Relaxed structures from a DFT study of an adatom of K on free-standing monolayer 2H-MoTe2

They can include metastable forms and reference structures, such as a clean host or a free molecule. Learned potentials proposed many of the starting structures, and made any amorphous part.

A slab (KMo36Te72, charge -2, net moment 1 μB), relaxed in r2SCAN+rVV10:
109
Lattice="21.2375 0 0 -10.6187 18.3922 0 0 0 20" pbc="T T F"
Te 10.641 14.214 6.901
Te -0.007 2.035 7.042
Te 7.066 2.048 7.037
Te 10.618 2.039 7.029
Te 3.538 2.094 6.975
Te 14.167 2.052 7.033
Te 17.692 2.109 6.972
Te -1.768 5.127 7.028
Te 1.771 5.121 7.032
Te 5.312 5.124 7.029
Te 8.847 5.108 7.027
Te 12.388 5.109 7.03
Te 15.926 5.128 7.031
Te -3.533 8.183 7.023
Te 0.005 8.181 7.019
Te 3.542 8.183 7.02
Te 7.077 8.18 7.028
Te 10.62 8.167 7.026
Te 14.164 8.177 7.023
Te -5.291 11.232 7.023
Te -1.759 11.232 7.022
Te 1.773 11.234 7.028
Te 5.307 11.243 7.023
Te 8.852 11.225 7.03
Te 12.394 11.221 7.041
Te -7.048 14.278 7.035
Te -3.508 14.281 6.999
Te 0.002 14.298 7.026
Te 3.51 14.284 6.989
Te -5.315 17.352 7.046
Te -1.771 17.362 7.026
Te 1.774 17.363 7.03
Te 7.086 14.314 7.073
Te -8.817 17.304 7.105
Te 8.815 17.329 7.091
Te 5.319 17.367 7.05
Mo 7.09 0 8.816
Mo 14.147 0.011 8.817
Mo 21.228 0.011 8.827
Mo 3.597 0.143 8.814
Mo 17.654 0.166 8.816
Mo 1.798 3.08 8.818
Mo 5.28 3.086 8.822
Mo 8.849 3.069 8.819
Mo 12.388 3.067 8.819
Mo 15.949 3.089 8.823
Mo 19.425 3.094 8.819
Mo 7.082 6.14 8.82
Mo 10.616 6.128 8.821
Mo 14.156 6.144 8.821
Mo -3.538 6.153 8.819
Mo 0.002 6.152 8.819
Mo 3.544 6.152 8.819
Mo -5.3 9.192 8.819
Mo -1.758 9.194 8.818
Mo 1.77 9.19 8.818
Mo 5.302 9.201 8.819
Mo 8.852 9.182 8.821
Mo 12.393 9.171 8.821
Mo -7.052 12.228 8.818
Mo 7.077 12.224 8.819
Mo -3.514 12.26 8.817
Mo 0.003 12.253 8.817
Mo 3.532 12.269 8.818
Mo 10.615 12.27 8.824
Mo 12.304 15.109 8.816
Mo 9.027 15.169 8.816
Mo -5.234 15.269 8.817
Mo -1.771 15.307 8.817
Mo 1.774 15.302 8.817
Mo 5.208 15.283 8.819
Mo -0.002 18.385 8.817
Te -8.783 17.287 10.499
Te 8.78 17.311 10.52
Te 7.069 2.045 10.6
Te 10.617 2.037 10.607
Te 14.164 2.05 10.605
Te -0.006 2.066 10.581
Te -1.77 5.133 10.608
Te 1.773 5.126 10.603
Te 5.312 5.126 10.611
Te 8.847 5.107 10.612
Te 12.388 5.108 10.61
Te 15.926 5.131 10.61
Te -3.532 8.185 10.614
Te 0.005 8.182 10.617
Te 3.541 8.185 10.616
Te 7.075 8.18 10.611
Te 10.619 8.166 10.616
Te 14.166 8.177 10.617
Te -5.289 11.232 10.612
Te -1.758 11.233 10.612
Te 1.772 11.235 10.607
Te 5.305 11.243 10.613
Te 8.848 11.223 10.612
Te 12.398 11.22 10.601
Te -7.044 14.273 10.598
Te -3.506 14.282 10.634
Te 0.001 14.298 10.608
Te 3.508 14.283 10.647
Te 7.082 14.307 10.562
Te -5.308 17.354 10.583
Te -1.771 17.362 10.606
Te 1.772 17.362 10.603
Te 5.311 17.368 10.583
Te 3.539 2.09 10.661
Te 17.691 2.108 10.667
Te 10.643 14.22 10.74
K 10.644 18.235 13.099

A slab (KMo36Te72, charge +1), relaxed in HSE06:
109
Lattice="21.0747 0 0 -10.5374 18.2512 0 0 0 20" pbc="T T F"
Te 0 2.031 6.776
Te 3.518 2.031 6.765
Te 7.027 2.031 6.761
Te 10.537 2.03 6.757
Te 14.048 2.031 6.761
Te 17.557 2.031 6.765
Te -1.76 5.069 6.763
Te 1.76 5.069 6.763
Te 5.272 5.07 6.761
Te 8.782 5.071 6.757
Te 12.292 5.071 6.756
Te 15.803 5.07 6.761
Te -3.515 8.111 6.757
Te 0 8.109 6.759
Te 3.515 8.111 6.757
Te 7.027 8.111 6.757
Te 10.537 8.11 6.756
Te 14.048 8.11 6.757
Te -5.27 11.152 6.757
Te -1.757 11.153 6.756
Te 1.757 11.153 6.756
Te 5.27 11.152 6.757
Te 8.783 11.151 6.761
Te 12.292 11.151 6.761
Te -7.027 14.193 6.763
Te -3.515 14.197 6.759
Te 0 14.197 6.756
Te 3.515 14.197 6.759
Te 7.027 14.193 6.763
Te 10.537 14.19 6.765
Te -8.778 17.236 6.776
Te -5.267 17.24 6.763
Te -1.756 17.239 6.757
Te 1.756 17.24 6.757
Te 5.267 17.24 6.763
Te 8.778 17.236 6.776
Mo 7.028 0.002 8.549
Mo 10.537 0.002 8.546
Mo 14.047 0.002 8.549
Mo 8.783 3.044 8.547
Mo 12.292 3.044 8.547
Mo -3.516 6.086 8.549
Mo 0 6.08 8.55
Mo 3.516 6.085 8.549
Mo 7.028 6.084 8.547
Mo 10.537 6.084 8.546
Mo 14.047 6.084 8.547
Mo -1.758 9.124 8.545
Mo 1.758 9.125 8.545
Mo 5.271 9.125 8.545
Mo 8.782 9.123 8.547
Mo 12.292 9.123 8.547
Mo 15.804 9.125 8.545
Mo -7.025 12.164 8.549
Mo -3.514 12.166 8.545
Mo 0 12.168 8.543
Mo 3.514 12.166 8.545
Mo 7.025 12.164 8.549
Mo -1.756 15.211 8.545
Mo 1.756 15.211 8.545
Mo 0 0 8.559
Mo 3.522 0.007 8.558
Mo 17.553 0.007 8.558
Mo 1.767 3.046 8.558
Mo 5.272 3.044 8.554
Mo 15.803 3.044 8.554
Mo 19.308 3.046 8.558
Mo 10.537 12.164 8.554
Mo -5.272 15.211 8.55
Mo 5.272 15.211 8.55
Mo 8.783 15.198 8.558
Mo 12.292 15.198 8.558
Te 0 2.043 10.327
Te 3.524 2.035 10.344
Te 7.033 2.03 10.337
Te 10.537 2.029 10.335
Te 14.041 2.03 10.337
Te 17.551 2.035 10.344
Te -1.762 5.082 10.338
Te 1.762 5.082 10.339
Te 5.275 5.076 10.337
Te 8.784 5.071 10.335
Te 12.291 5.071 10.335
Te 15.8 5.076 10.337
Te -3.514 8.116 10.334
Te 0 8.115 10.333
Te 3.514 8.116 10.334
Te 7.026 8.111 10.335
Te 10.537 8.109 10.335
Te 14.049 8.111 10.334
Te -5.266 11.15 10.334
Te 5.266 11.15 10.335
Te 8.779 11.145 10.337
Te 12.296 11.145 10.337
Te -1.756 11.154 10.331
Te 1.756 11.154 10.331
Te -7.018 14.184 10.339
Te -3.51 14.194 10.333
Te 0 14.195 10.332
Te 3.51 14.194 10.333
Te 7.018 14.184 10.339
Te 10.537 14.182 10.344
Te -8.768 17.23 10.327
Te -5.255 17.236 10.339
Te -1.752 17.237 10.335
Te 1.752 17.237 10.335
Te 5.256 17.237 10.339
Te 8.768 17.23 10.327
K -0.001 0.001 13.244

A slab (KMo36Te72, net moment 1 μB), relaxed in HSE06:
109
Lattice="21.0747 0 0 -10.5374 18.2512 0 0 0 20" pbc="T T F"
Te 0.01 2.106 6.831
Te -6.999 14.175 6.846
Te 6.974 14.151 6.822
Te 3.511 2.046 6.882
Te 7.025 2.031 6.878
Te 10.542 2.03 6.87
Te 14.062 2.024 6.883
Te 17.576 2.027 6.874
Te -1.762 5.087 6.881
Te 1.764 5.098 6.872
Te 5.273 5.077 6.872
Te 8.785 5.07 6.874
Te 12.296 5.068 6.871
Te 15.807 5.07 6.87
Te -3.514 8.118 6.866
Te -0.004 8.121 6.867
Te 3.508 8.118 6.868
Te 7.023 8.108 6.87
Te 10.538 8.112 6.873
Te 14.051 8.107 6.872
Te -5.265 11.148 6.869
Te 5.25 11.137 6.865
Te 8.767 11.149 6.881
Te 12.296 11.15 6.876
Te -1.758 11.156 6.869
Te 1.747 11.155 6.865
Te -3.51 14.198 6.875
Te -0.003 14.197 6.865
Te 3.504 14.194 6.881
Te 10.54 14.18 6.888
Te -8.782 17.233 6.912
Te -5.267 17.24 6.874
Te -1.752 17.241 6.872
Te 1.759 17.238 6.867
Te 5.28 17.229 6.869
Te 8.827 17.207 6.947
Mo 3.542 0.022 8.665
Mo 10.544 0.003 8.658
Mo 17.538 0.014 8.663
Mo 0.045 0.172 8.667
Mo 8.788 3.042 8.66
Mo 12.296 3.042 8.66
Mo 15.825 3.05 8.664
Mo -1.749 3.058 8.666
Mo 1.754 3.085 8.667
Mo 5.271 3.057 8.665
Mo 0.004 6.103 8.661
Mo 3.52 6.101 8.661
Mo 7.027 6.085 8.66
Mo 10.542 6.083 8.66
Mo 14.053 6.078 8.66
Mo 17.551 6.099 8.66
Mo -5.266 9.123 8.658
Mo -1.759 9.129 8.657
Mo 1.749 9.132 8.657
Mo 5.261 9.119 8.658
Mo 8.773 9.116 8.66
Mo 12.299 9.119 8.66
Mo 10.535 12.142 8.664
Mo -7.009 12.167 8.66
Mo -3.511 12.165 8.657
Mo -0.003 12.171 8.656
Mo 3.501 12.153 8.657
Mo 6.983 12.159 8.66
Mo -8.715 15.14 8.664
Mo 8.678 15.065 8.662
Mo -5.272 15.205 8.661
Mo -1.75 15.211 8.658
Mo 1.742 15.214 8.657
Mo 5.279 15.198 8.66
Mo -3.507 18.249 8.661
Mo 3.518 18.233 8.66
Te 3.516 2.048 10.447
Te 7.03 2.03 10.444
Te 10.543 2.028 10.447
Te 14.057 2.023 10.437
Te -1.764 5.097 10.441
Te 8.786 5.07 10.445
Te 12.296 5.068 10.447
Te -3.514 8.121 10.449
Te -0.004 8.126 10.449
Te 3.507 8.122 10.448
Te 7.021 8.109 10.448
Te 10.538 8.111 10.445
Te 14.052 8.108 10.445
Te -5.262 11.147 10.446
Te 8.764 11.146 10.44
Te 12.299 11.146 10.445
Te -1.757 11.157 10.444
Te 1.746 11.155 10.447
Te -3.507 14.196 10.441
Te -0.003 14.195 10.448
Te 3.502 14.192 10.434
Te 10.539 14.174 10.435
Te -8.767 17.224 10.4
Te -5.258 17.237 10.448
Te -1.749 17.239 10.445
Te 1.757 17.236 10.448
Te 5.273 17.227 10.449
Te 8.812 17.198 10.358
Te 17.571 2.028 10.451
Te 0.009 2.124 10.489
Te 1.767 5.109 10.451
Te 5.274 5.082 10.45
Te 15.806 5.074 10.451
Te 5.247 11.136 10.451
Te 6.968 14.147 10.498
Te -6.992 14.169 10.475
K 10.49 18.162 13.178

A slab (KMo36Te72, charge -1), relaxed in HSE06:
109
Lattice="21.0747 0 0 -10.5374 18.2512 0 0 0 20" pbc="T T F"
Te 3.641 1.967 6.847
Te 17.516 2.03 6.945
Te -0.009 8.139 6.945
Te 7.062 2.016 7.007
Te 10.554 2.019 6.977
Te 14.037 2.024 6.975
Te 5.263 5.04 6.983
Te -1.808 5.11 6.956
Te 8.785 5.064 6.972
Te 12.285 5.072 6.989
Te 15.785 5.067 7
Te -3.513 8.142 6.997
Te 3.503 8.082 6.966
Te 7.014 8.095 6.999
Te 10.533 8.115 6.984
Te 14.045 8.121 6.977
Te 1.766 11.139 7
Te 5.274 11.144 6.979
Te -5.266 11.169 6.982
Te -1.747 11.17 6.969
Te 8.785 11.157 6.979
Te 12.293 11.167 6.993
Te -7.014 14.211 6.974
Te -3.487 14.196 6.985
Te 0.023 14.193 6.976
Te 3.528 14.191 6.975
Te 7.037 14.198 6.987
Te 10.549 14.222 6.99
Te -5.209 17.219 6.976
Te -1.717 17.226 6.966
Te 1.77 17.229 6.981
Te 5.278 17.244 6.996
Te -8.74 17.294 7.026
Te 8.794 17.268 6.977
Te -0.002 2.134 7.079
Te 1.697 4.993 7.098
Mo 14.043 0.005 8.77
Mo 17.57 0.032 8.772
Mo 21.047 0.022 8.774
Mo 3.647 0.059 8.77
Mo 2.05 2.827 8.767
Mo 5.26 2.993 8.774
Mo 8.826 3.049 8.77
Mo 12.294 3.032 8.771
Mo 15.78 3.007 8.774
Mo 19.135 3.13 8.771
Mo 7.033 6.046 8.769
Mo 3.54 6.09 8.767
Mo 10.522 6.085 8.77
Mo 14.03 6.101 8.77
Mo 17.54 6.106 8.769
Mo -0.14 6.183 8.77
Mo 1.752 9.088 8.767
Mo 5.242 9.121 8.767
Mo 8.782 9.134 8.769
Mo 12.293 9.128 8.769
Mo 15.787 9.148 8.768
Mo -1.726 9.17 8.768
Mo -7.016 12.191 8.769
Mo -3.495 12.17 8.767
Mo -0.001 12.176 8.767
Mo 3.534 12.172 8.767
Mo 7.032 12.16 8.769
Mo 10.53 12.183 8.772
Mo -8.752 15.211 8.771
Mo -5.249 15.198 8.769
Mo -1.721 15.215 8.767
Mo 1.777 15.2 8.767
Mo 5.275 15.204 8.769
Mo 8.785 15.228 8.772
Mo -3.452 18.213 8.77
Mo 0.016 18.241 8.769
Te -0.001 2.163 10.427
Te 1.705 5.001 10.437
Te 7.066 2.015 10.535
Te 15.784 5.072 10.542
Te -3.513 8.144 10.538
Te 7.013 8.096 10.536
Te 1.766 11.139 10.533
Te 12.296 11.165 10.546
Te -3.485 14.195 10.549
Te 5.271 17.242 10.542
Te -8.724 17.282 10.498
Te 10.553 2.017 10.562
Te 14.033 2.022 10.567
Te 17.516 2.032 10.598
Te 5.263 5.046 10.556
Te -1.812 5.117 10.582
Te 8.784 5.064 10.567
Te 12.284 5.072 10.55
Te -0.008 8.142 10.59
Te 3.503 8.084 10.566
Te 10.533 8.116 10.553
Te 14.046 8.122 10.56
Te 5.272 11.143 10.555
Te -5.264 11.169 10.553
Te -1.746 11.171 10.564
Te 8.782 11.154 10.559
Te -7.008 14.205 10.563
Te 0.023 14.192 10.557
Te 3.526 14.19 10.56
Te 7.032 14.192 10.551
Te 10.55 14.217 10.551
Te -5.203 17.216 10.561
Te -1.715 17.224 10.57
Te 1.768 17.227 10.556
Te 8.777 17.257 10.551
Te 3.637 1.968 10.694
K 0.094 0.24 13.153

A slab (KMo36Te72, charge +1), relaxed in rev-vdW-DF2:
109
Lattice="21.2289 0 0 -10.6145 18.3848 0 0 0 20" pbc="T T F"
Te 0 2.046 6.776
Te 3.545 2.046 6.762
Te 7.08 2.046 6.759
Te 10.616 2.046 6.756
Te 14.151 2.047 6.762
Te 17.685 2.047 6.765
Te -1.774 5.107 6.764
Te 1.772 5.106 6.762
Te 5.311 5.107 6.76
Te 8.847 5.108 6.756
Te 12.382 5.108 6.757
Te 15.917 5.108 6.763
Te -3.541 8.17 6.758
Te 0 8.167 6.76
Te 3.541 8.169 6.757
Te 7.079 8.17 6.755
Te 10.614 8.17 6.756
Te 14.15 8.17 6.758
Te -5.308 11.233 6.757
Te -1.769 11.233 6.757
Te 1.77 11.233 6.755
Te 5.309 11.234 6.755
Te 8.847 11.233 6.759
Te 12.382 11.233 6.761
Te -7.075 14.296 6.76
Te -3.539 14.3 6.758
Te 0.001 14.3 6.755
Te 3.54 14.301 6.758
Te 7.079 14.297 6.761
Te 10.616 14.293 6.762
Te -8.841 17.362 6.775
Te -5.303 17.367 6.761
Te -1.767 17.366 6.755
Te 1.77 17.366 6.756
Te 5.306 17.368 6.762
Te 8.844 17.363 6.775
Mo 0.001 -0.001 8.582
Mo 3.55 0.009 8.578
Mo 7.082 0.003 8.57
Mo 10.616 0.003 8.567
Mo 14.15 0.003 8.572
Mo 17.682 0.009 8.579
Mo 1.783 3.068 8.579
Mo 5.312 3.065 8.575
Mo 8.848 3.067 8.569
Mo 12.382 3.067 8.57
Mo 15.918 3.067 8.578
Mo 19.447 3.069 8.581
Mo 0 6.122 8.574
Mo 3.542 6.128 8.571
Mo 7.079 6.13 8.568
Mo 10.614 6.13 8.568
Mo 14.148 6.13 8.571
Mo 17.686 6.131 8.574
Mo -1.771 9.19 8.569
Mo 1.771 9.19 8.568
Mo 5.31 9.192 8.567
Mo 8.846 9.19 8.568
Mo 12.381 9.19 8.57
Mo 15.92 9.192 8.57
Mo -7.075 12.253 8.571
Mo -3.539 12.255 8.568
Mo 0.001 12.256 8.566
Mo 3.54 12.255 8.566
Mo 7.077 12.253 8.569
Mo 10.614 12.254 8.575
Mo -5.309 15.323 8.571
Mo -1.768 15.323 8.567
Mo 1.77 15.323 8.567
Mo 5.311 15.323 8.571
Mo 8.849 15.308 8.577
Mo 12.385 15.307 8.578
Te 3.552 2.049 10.388
Te 7.086 2.045 10.382
Te 10.615 2.044 10.38
Te 14.144 2.045 10.384
Te 17.679 2.049 10.391
Te 0.002 2.06 10.368
Te -1.776 5.118 10.386
Te 1.776 5.117 10.385
Te 5.314 5.112 10.381
Te 8.847 5.109 10.379
Te 12.38 5.109 10.382
Te 15.914 5.114 10.384
Te -3.541 8.175 10.382
Te 0.001 8.173 10.379
Te 3.541 8.174 10.379
Te 7.077 8.171 10.379
Te 10.613 8.169 10.381
Te 14.15 8.172 10.381
Te -5.304 11.232 10.38
Te -1.768 11.235 10.377
Te 1.769 11.235 10.376
Te 5.305 11.232 10.378
Te 8.843 11.228 10.381
Te 12.385 11.228 10.381
Te -7.067 14.289 10.384
Te -3.534 14.298 10.377
Te 0.001 14.299 10.376
Te 3.536 14.298 10.377
Te 7.07 14.288 10.382
Te 10.616 14.286 10.387
Te -8.827 17.353 10.367
Te -5.292 17.363 10.382
Te -1.763 17.364 10.379
Te 1.765 17.363 10.379
Te 5.294 17.363 10.383
Te 8.83 17.353 10.369
K 0.001 0.001 13.245

A slab (KMo81Te162, charge +1), relaxed in r2SCAN+rVV10:
244
Lattice="31.8562 0 0 -15.9281 27.5883 0 0 0 20" pbc="T T F"
Te 0 2.046 6.835
Te 3.546 2.047 6.82
Te 7.082 2.048 6.811
Te 10.619 2.049 6.799
Te 14.158 2.048 6.791
Te 17.698 2.048 6.791
Te 21.238 2.047 6.799
Te 24.776 2.049 6.814
Te 28.311 2.048 6.823
Te -1.775 5.107 6.819
Te 1.773 5.106 6.817
Te 5.313 5.108 6.812
Te 8.852 5.111 6.802
Te 12.389 5.111 6.795
Te 15.928 5.112 6.793
Te 19.467 5.111 6.795
Te 23.005 5.111 6.803
Te 26.542 5.109 6.816
Te -3.543 8.17 6.803
Te 0 8.165 6.806
Te 3.543 8.169 6.802
Te 7.083 8.172 6.798
Te 10.621 8.174 6.795
Te 14.159 8.175 6.793
Te 17.697 8.175 6.793
Te 21.235 8.174 6.795
Te 24.773 8.172 6.799
Te -5.313 11.235 6.79
Te -1.771 11.232 6.789
Te 1.771 11.232 6.789
Te 5.313 11.235 6.79
Te 8.853 11.237 6.791
Te 12.391 11.238 6.793
Te 15.928 11.239 6.793
Te 19.465 11.238 6.793
Te 23.004 11.237 6.791
Te -7.084 14.302 6.785
Te -3.542 14.301 6.781
Te 0 14.3 6.78
Te 3.542 14.301 6.781
Te 7.084 14.302 6.785
Te 10.623 14.303 6.791
Te 14.16 14.303 6.795
Te 17.696 14.303 6.795
Te 21.234 14.303 6.791
Te -8.854 17.37 6.79
Te -5.314 17.37 6.781
Te -1.772 17.369 6.776
Te 1.771 17.369 6.776
Te 5.314 17.37 6.781
Te 8.854 17.37 6.79
Te 12.392 17.369 6.799
Te 15.928 17.368 6.802
Te 19.464 17.369 6.799
Te -10.623 20.434 6.802
Te -7.086 20.438 6.79
Te -3.544 20.438 6.78
Te 0 20.438 6.776
Te 3.544 20.438 6.78
Te 7.086 20.438 6.79
Te 10.624 20.435 6.801
Te 14.161 20.434 6.811
Te 17.695 20.433 6.813
Te -12.39 23.498 6.815
Te -8.854 23.504 6.804
Te -5.314 23.506 6.789
Te -1.772 23.505 6.781
Te 1.772 23.505 6.781
Te 5.315 23.506 6.79
Te 8.855 23.505 6.804
Te 12.393 23.5 6.815
Te 15.929 23.495 6.82
Te -14.154 26.565 6.833
Te -10.616 26.571 6.815
Te -7.08 26.572 6.801
Te -3.542 26.572 6.79
Te 0 26.572 6.785
Te 3.542 26.572 6.79
Te 7.082 26.572 6.801
Te 10.619 26.572 6.817
Te 14.157 26.566 6.833
Mo 0.001 -0.001 8.625
Mo 3.552 0.009 8.619
Mo 7.086 0.004 8.605
Mo 10.621 0.003 8.592
Mo 14.159 0.002 8.583
Mo 17.697 0.002 8.583
Mo 21.236 0.003 8.592
Mo 24.773 0.003 8.607
Mo 28.307 0.009 8.621
Mo 1.784 3.07 8.62
Mo 5.316 3.068 8.613
Mo 8.855 3.069 8.6
Mo 12.391 3.068 8.59
Mo 15.928 3.068 8.587
Mo 19.465 3.068 8.59
Mo 23.002 3.07 8.601
Mo 26.541 3.069 8.617
Mo 30.073 3.071 8.622
Mo 0 6.125 8.61
Mo 3.544 6.132 8.606
Mo 7.085 6.134 8.6
Mo 10.622 6.133 8.594
Mo 14.16 6.132 8.589
Mo 17.697 6.132 8.589
Mo 21.234 6.133 8.593
Mo 24.77 6.134 8.602
Mo 28.311 6.134 8.609
Mo -1.772 9.193 8.594
Mo 1.772 9.194 8.593
Mo 5.313 9.196 8.591
Mo 8.852 9.197 8.59
Mo 12.39 9.196 8.589
Mo 15.928 9.196 8.588
Mo 19.466 9.196 8.589
Mo 23.004 9.197 8.59
Mo 26.543 9.196 8.593
Mo -7.082 12.261 8.583
Mo -3.541 12.26 8.581
Mo 0 12.259 8.579
Mo 3.541 12.26 8.581
Mo 7.082 12.261 8.583
Mo 10.621 12.26 8.587
Mo 14.159 12.26 8.589
Mo 17.697 12.26 8.589
Mo 21.236 12.26 8.587
Mo -8.851 15.325 8.583
Mo -5.311 15.326 8.576
Mo -1.771 15.326 8.572
Mo 1.771 15.326 8.572
Mo 5.311 15.326 8.576
Mo 8.851 15.325 8.583
Mo 12.389 15.323 8.59
Mo 15.928 15.323 8.593
Mo 19.467 15.323 8.59
Mo -7.081 18.392 8.581
Mo -3.541 18.392 8.572
Mo 0 18.392 8.569
Mo 3.541 18.392 8.572
Mo 7.081 18.392 8.581
Mo 10.62 18.389 8.592
Mo 14.159 18.387 8.6
Mo 17.696 18.386 8.601
Mo 21.236 18.389 8.592
Mo -12.387 21.453 8.606
Mo -8.851 21.456 8.593
Mo -5.311 21.459 8.58
Mo -1.77 21.459 8.572
Mo 1.77 21.459 8.572
Mo 5.311 21.459 8.58
Mo 8.851 21.456 8.592
Mo 12.389 21.453 8.604
Mo 15.927 21.453 8.613
Mo -10.621 24.525 8.607
Mo -7.079 24.526 8.592
Mo -3.54 24.525 8.581
Mo 0 24.525 8.576
Mo 3.54 24.525 8.581
Mo 7.08 24.526 8.592
Mo 10.622 24.525 8.607
Mo 14.162 24.509 8.619
Mo 17.699 24.508 8.619
Te 7.096 2.047 10.401
Te 10.629 2.045 10.389
Te 14.162 2.043 10.382
Te 17.694 2.043 10.382
Te 21.228 2.045 10.389
Te 24.761 2.047 10.403
Te 0.002 2.065 10.395
Te 3.556 2.052 10.413
Te 28.302 2.052 10.415
Te -1.778 5.125 10.407
Te 1.779 5.124 10.406
Te 5.321 5.12 10.4
Te 8.858 5.115 10.393
Te 12.394 5.111 10.386
Te 15.928 5.11 10.383
Te 19.462 5.111 10.386
Te 22.997 5.115 10.394
Te 26.534 5.121 10.403
Te -3.545 8.186 10.394
Te 0.001 8.183 10.392
Te 3.546 8.185 10.391
Te 7.085 8.182 10.389
Te 10.623 8.178 10.386
Te 14.16 8.175 10.384
Te 17.696 8.175 10.384
Te 21.233 8.178 10.386
Te 24.77 8.183 10.39
Te -5.311 11.246 10.38
Te -1.77 11.246 10.378
Te 1.771 11.246 10.378
Te 5.311 11.246 10.38
Te 8.85 11.243 10.382
Te 12.389 11.239 10.383
Te 15.928 11.238 10.384
Te 19.467 11.239 10.383
Te 23.006 11.243 10.382
Te -7.077 14.306 10.375
Te -3.539 14.308 10.37
Te 0 14.309 10.368
Te 3.539 14.308 10.37
Te 7.077 14.306 10.375
Te 10.617 14.302 10.382
Te 14.157 14.299 10.386
Te 17.699 14.299 10.386
Te 21.24 14.302 10.382
Te -8.844 17.366 10.38
Te -5.306 17.37 10.37
Te -1.769 17.371 10.365
Te 1.769 17.371 10.365
Te 5.306 17.37 10.37
Te 8.844 17.366 10.38
Te 12.385 17.361 10.389
Te 15.927 17.36 10.394
Te 19.472 17.361 10.389
Te -10.611 20.426 10.393
Te -7.074 20.432 10.378
Te -3.537 20.434 10.368
Te 0 20.435 10.365
Te 3.537 20.434 10.368
Te 7.074 20.432 10.378
Te 10.612 20.426 10.391
Te 14.153 20.422 10.4
Te 17.702 20.422 10.4
Te -12.376 23.487 10.405
Te -8.84 23.497 10.39
Te -5.303 23.498 10.378
Te -1.767 23.499 10.37
Te 1.767 23.499 10.37
Te 5.303 23.498 10.378
Te 8.841 23.497 10.39
Te 12.379 23.486 10.403
Te 15.929 23.484 10.412
Te -14.137 26.555 10.393
Te -10.599 26.565 10.404
Te -7.066 26.565 10.391
Te -3.533 26.565 10.38
Te 0 26.565 10.375
Te 3.533 26.565 10.38
Te 7.067 26.565 10.392
Te 10.601 26.565 10.405
Te 14.14 26.554 10.395
K 0.001 0.002 13.224

A slab (KMo36Te72, net moment 1 μB), relaxed in rev-vdW-DF2:
109
Lattice="21.2289 0 0 -10.6145 18.3848 0 0 0 20" pbc="T T F"
Te 0 2.049 6.844
Te 3.546 2.049 6.825
Te 7.08 2.046 6.829
Te 10.614 2.045 6.826
Te 14.15 2.046 6.83
Te 17.682 2.047 6.825
Te -1.773 5.112 6.828
Te 1.774 5.112 6.826
Te 5.311 5.108 6.831
Te 8.847 5.108 6.826
Te 12.382 5.108 6.825
Te 15.918 5.109 6.829
Te -3.54 8.173 6.824
Te 0.001 8.172 6.827
Te 3.54 8.173 6.825
Te 7.079 8.17 6.825
Te 10.615 8.169 6.826
Te 14.151 8.17 6.825
Te -5.307 11.233 6.825
Te -1.77 11.236 6.824
Te 1.769 11.236 6.825
Te 5.307 11.232 6.825
Te 8.846 11.23 6.829
Te 12.382 11.231 6.831
Te -7.076 14.293 6.827
Te -3.539 14.3 6.827
Te -0.001 14.301 6.825
Te 3.538 14.3 6.827
Te 7.075 14.293 6.829
Te 10.615 14.289 6.825
Te -8.841 17.361 6.845
Te -5.302 17.365 6.83
Te -1.767 17.365 6.825
Te 1.767 17.364 6.825
Te 5.302 17.365 6.827
Te 8.841 17.36 6.844
Mo -0.001 0 8.645
Mo 3.556 0.017 8.639
Mo 7.083 0.002 8.637
Mo 10.615 0.003 8.634
Mo 14.147 -0.001 8.636
Mo 17.672 0.013 8.64
Mo 1.79 3.075 8.639
Mo 5.311 3.064 8.641
Mo 8.848 3.067 8.636
Mo 12.38 3.067 8.636
Mo 15.921 3.067 8.64
Mo 19.437 3.073 8.639
Mo -3.542 6.134 8.635
Mo 0.003 6.128 8.636
Mo 3.54 6.134 8.636
Mo 7.082 6.131 8.636
Mo 10.615 6.128 8.635
Mo 14.149 6.129 8.635
Mo -1.77 9.193 8.633
Mo 1.771 9.194 8.633
Mo 5.31 9.191 8.634
Mo 8.847 9.188 8.636
Mo 12.383 9.187 8.636
Mo 15.919 9.192 8.634
Mo 7.074 12.25 8.636
Mo -7.073 12.252 8.636
Mo -3.539 12.256 8.633
Mo 0 12.257 8.633
Mo 3.539 12.256 8.634
Mo 10.613 12.254 8.641
Mo -5.31 15.319 8.637
Mo -1.77 15.323 8.634
Mo 1.768 15.322 8.634
Mo 5.307 15.323 8.636
Mo 8.851 15.297 8.639
Mo 12.382 15.298 8.64
Te 7.085 2.045 10.445
Te 10.614 2.044 10.444
Te 14.145 2.045 10.443
Te 0 2.071 10.418
Te -1.775 5.12 10.442
Te 1.776 5.121 10.445
Te 5.313 5.113 10.443
Te 8.848 5.108 10.445
Te 12.382 5.108 10.445
Te 15.917 5.114 10.444
Te -3.54 8.176 10.443
Te 0 8.176 10.44
Te 3.539 8.176 10.443
Te 7.077 8.171 10.444
Te 10.615 8.168 10.445
Te 14.152 8.17 10.444
Te -5.304 11.232 10.443
Te -1.769 11.236 10.441
Te 1.768 11.237 10.441
Te 5.304 11.231 10.443
Te 8.842 11.227 10.445
Te 12.386 11.227 10.443
Te -7.069 14.287 10.446
Te -3.536 14.298 10.441
Te 0 14.299 10.441
Te 3.535 14.298 10.441
Te 7.069 14.287 10.443
Te 8.822 17.35 10.419
Te -8.822 17.351 10.418
Te -5.294 17.363 10.443
Te -1.764 17.363 10.444
Te 1.764 17.363 10.444
Te 5.293 17.363 10.445
Te 17.678 2.05 10.452
Te 3.55 2.051 10.452
Te 10.615 14.285 10.452
K 0.002 0.002 13.176
